Relaxed crystal structures

NdInVN3 (P4/nmm), relaxed in r2SCAN:
{"group": "P4/nmm", "origin": 2, "cell": {"a": 3.846, "c": 11.528}, "sites": [["Nd", "2c", 0.25, 0.25, 0.1236], ["In", "2c", 0.25, 0.25, 0.4131], ["V", "2c", 0.25, 0.25, 0.7523], ["N", "2c", 0.25, 0.25, 0.906], ["N", "4f", 0.75, 0.25, 0.2755]]}

NdInVN3 (P21/c), relaxed in r2SCAN:
{"group": "P2_1/c", "cell": {"a": 11.935, "b": 5.681, "c": 5.942, "beta": 101.24}, "sites": [["Nd", "4e", 0.1194, -0.037, 0.821], ["In", "4e", 0.4348, -0.1162, 0.7386], ["V", "4e", 0.2277, 0.0574, 0.348], ["N", "4e", 0.0836, 0.9517, 0.2589], ["N", "4e", 0.2362, 0.2369, 0.6069], ["N", "4e", 0.3056, 0.7989, 0.4067]]}

NdInVN3 (Cmcm), relaxed in r2SCAN:
{"group": "Cmcm", "cell": {"a": 3.2, "b": 11.462, "c": 11.486}, "sites": [["Nd", "4c", 0, 0.8274, 0.25], ["In", "4a", 0, 0, 0], ["V", "4c", 0, 0.5635, 0.25], ["N", "8f", 0, 0.4572, 0.1306], ["N", "4c", 0, 0.158, 0.25]]}

NdInVN3 (P4/mmm), relaxed in r2SCAN:
{"group": "P4/mmm", "cell": {"a": 3.836, "c": 23.205}, "sites": [["In", "1c", 0.5, 0.5, 0], ["N", "4i", 0, 0.5, 0.0667], ["V", "2g", 0, 0, 0.0823], ["Nd", "2h", 0.5, 0.5, 0.1436], ["N", "2g", 0, 0, 0.1585], ["N", "2h", 0.5, 0.5, 0.2515], ["Nd", "2g", 0, 0, 0.2666], ["V", "2h", 0.5, 0.5, 0.3282], ["N", "4i", 0, 0.5, 0.3425], ["In", "2g", 0, 0, 0.4112], ["In", "1d", 0.5, 0.5, 0.5]]}

NdInVN3 (Imm2), relaxed in r2SCAN:
{"group": "Imm2", "cell": {"a": 3.84, "b": 3.831, "c": 138.341}, "sites": [["Nd", "2a", 0, 0, 0.5129], ["Nd", "2a", 0, 0, 0.0331], ["Nd", "2a", 0, 0, 0.0584], ["Nd", "2a", 0, 0, 0.0836], ["Nd", "2a", 0, 0, 0.6041], ["Nd", "2a", 0, 0, 0.6293], ["Nd", "2a", 0, 0, 0.6545], ["Nd", "2a", 0, 0, 0.1751], ["Nd", "2a", 0, 0, 0.2003], ["Nd", "2a", 0, 0, 0.2255], ["Nd", "2a", 0, 0, 0.7462], ["Nd", "2a", 0, 0, 0.7719], ["V", "2a", 0, 0, 0.002], ["V", "2a", 0, 0, 0.5437], ["V", "2a", 0, 0, 0.5731], ["V", "2a", 0, 0, 0.1146], ["V", "2a", 0, 0, 0.144], ["V", "2a", 0, 0, 0.6855], ["V", "2a", 0, 0, 0.715], ["V", "2a", 0, 0, 0.2565], ["V", "2a", 0, 0, 0.2846], ["V", "2b", 0, 0.5, 0.2981], ["V", "2b", 0, 0.5, 0.7981], ["V", "2a", 0, 0, 0.3123], ["In", "2a", 0, 0, 0.8223], ["In", "2a", 0, 0, 0.3359], ["In", "2a", 0, 0, 0.8485], ["In", "2a", 0, 0, 0.3627], ["In", "2a", 0, 0, 0.8765], ["In", "2a", 0, 0, 0.3931], ["In", "2a", 0, 0, 0.9088], ["In", "2a", 0, 0, 0.4245], ["In", "2a", 0, 0, 0.9401], ["In", "2a", 0, 0, 0.4558], ["In", "2a", 0, 0, 0.9715], ["In", "2a", 0, 0, 0.4881], ["N", "2a", 0, 0, 0.015], ["N", "2a", 0, 0, 0.5307], ["N", "2a", 0, 0, 0.586], ["N", "2a", 0, 0, 0.1016], ["N", "2a", 0, 0, 0.157], ["N", "2a", 0, 0, 0.6726], ["N", "2a", 0, 0, 0.7279], ["N", "2a", 0, 0, 0.2435], ["N", "2a", 0, 0, 0.7982], ["N", "2b", 0, 0.5, -0.0025], ["N", "2b", 0, 0.5, 0.5012], ["N", "2b", 0, 0.5, 0.046], ["N", "2b", 0, 0.5, 0.5461], ["N", "2b", 0, 0.5, 0.0706], ["N", "2b", 0, 0.5, 0.5706], ["N", "2b", 0, 0.5, 0.117], ["N", "2b", 0, 0.5, 0.617], ["N", "2b", 0, 0.5, 0.1416], ["N", "2b", 0, 0.5, 0.6416], ["N", "2b", 0, 0.5, 0.1879], ["N", "2b", 0, 0.5, 0.688], ["N", "2b", 0, 0.5, 0.2125], ["N", "2b", 0, 0.5, 0.7125], ["N", "2b", 0, 0.5, 0.2587], ["N", "2b", 0, 0.5, 0.7587], ["N", "2b", 0, 0.5, 0.283], ["N", "2b", 0, 0.5, 0.783], ["N", "2b", 0, 0.5, 0.3131], ["N", "2b", 0, 0.5, 0.8131], ["N", "2b", 0, 0.5, 0.3851], ["N", "2b", 0, 0.5, 0.9009], ["N", "2b", 0, 0.5, 0.4166], ["N", "2b", 0, 0.5, 0.9323], ["N", "2b", 0, 0.5, 0.4481], ["N", "2b", 0, 0.5, 0.9638], ["N", "2b", 0, 0.5, 0.4796]]}

NdInVN3 (P21/c), relaxed in r2SCAN:
{"group": "P2_1/c", "cell": {"a": 23.848, "b": 5.548, "c": 5.449, "beta": 83.62}, "sites": [["Nd", "4e", 0.0597, 0.0006, 0.7207], ["Nd", "4e", 0.2039, -0.0171, 0.6517], ["V", "4e", 0.1202, 0.0043, 0.1916], ["V", "4e", 0.3004, 0.0803, 0.0475], ["In", "4e", 0.3854, 0.9473, 0.6411], ["In", "4e", 0.4508, 0.1082, 0.134], ["N", "4e", 0.0453, 0.0153, 0.228], ["N", "4e", 0.1354, 0.2484, 0.435], ["N", "4e", 0.1306, 0.7471, 0.4333], ["N", "4e", 0.3012, 0.1274, 0.708], ["N", "4e", 0.2376, 0.9455, 0.1433], ["N", "4e", 0.3671, -0.0814, 0.0688]]}

NdInVN3 (Pca21), relaxed in r2SCAN:
{"group": "Pca2_1", "cell": {"a": 5.498, "b": 24.137, "c": 5.376}, "sites": [["Nd", "4a", -0.0003, 0.0588, 0.75], ["Nd", "4a", -0.0162, 0.203, 0.7519], ["V", "4a", 0.0039, 0.119, 0.2504], ["V", "4a", 0.0804, 0.2975, 0.1911], ["In", "4a", 0.9554, 0.378, 0.6885], ["In", "4a", 0.0792, 0.4508, 0.1424], ["N", "4a", 0.0115, 0.0451, 0.2504], ["N", "4a", 0.2484, 0.133, 0.5013], ["N", "4a", 0.7474, 0.1293, 0.4972], ["N", "4a", 0.1192, 0.3002, 0.8469], ["N", "4a", 0.9579, 0.2328, 0.2534], ["N", "4a", -0.0837, 0.3582, 0.2898]]}

TlNdVN3 (P4/nmm), no spin, relaxed in r2SCAN:
{"group": "P4/nmm", "origin": 2, "cell": {"a": 3.856, "c": 12.856}, "sites": [["Nd", "2c", 0.25, 0.25, 0.1122], ["Tl", "2c", 0.25, 0.25, 0.3889], ["V", "2c", 0.25, 0.25, 0.7792], ["N", "2c", 0.25, 0.25, 0.9162], ["N", "4f", 0.75, 0.25, 0.2444]]}

TlNdVN3 (P21/c), no spin, relaxed in r2SCAN:
{"group": "P2_1/c", "cell": {"a": 24.888, "b": 5.568, "c": 5.423, "beta": 91.36}, "sites": [["Nd", "4e", 0.0559, 0.0016, 0.7588], ["Nd", "4e", 0.1972, -0.0206, 0.7628], ["V", "4e", 0.116, 0.0043, 0.2776], ["V", "4e", 0.2858, 0.0784, 0.2194], ["Tl", "4e", 0.3694, 0.9694, 0.7404], ["Tl", "4e", 0.4413, 0.0488, 0.2378], ["N", "4e", 0.0436, 0.0209, 0.247], ["N", "4e", 0.1294, 0.2482, 0.4926], ["N", "4e", 0.1234, 0.7497, 0.4926], ["N", "4e", 0.2869, 0.1295, 0.8814], ["N", "4e", 0.2227, 0.9492, 0.2697], ["N", "4e", 0.3444, -0.0809, 0.3144]]}
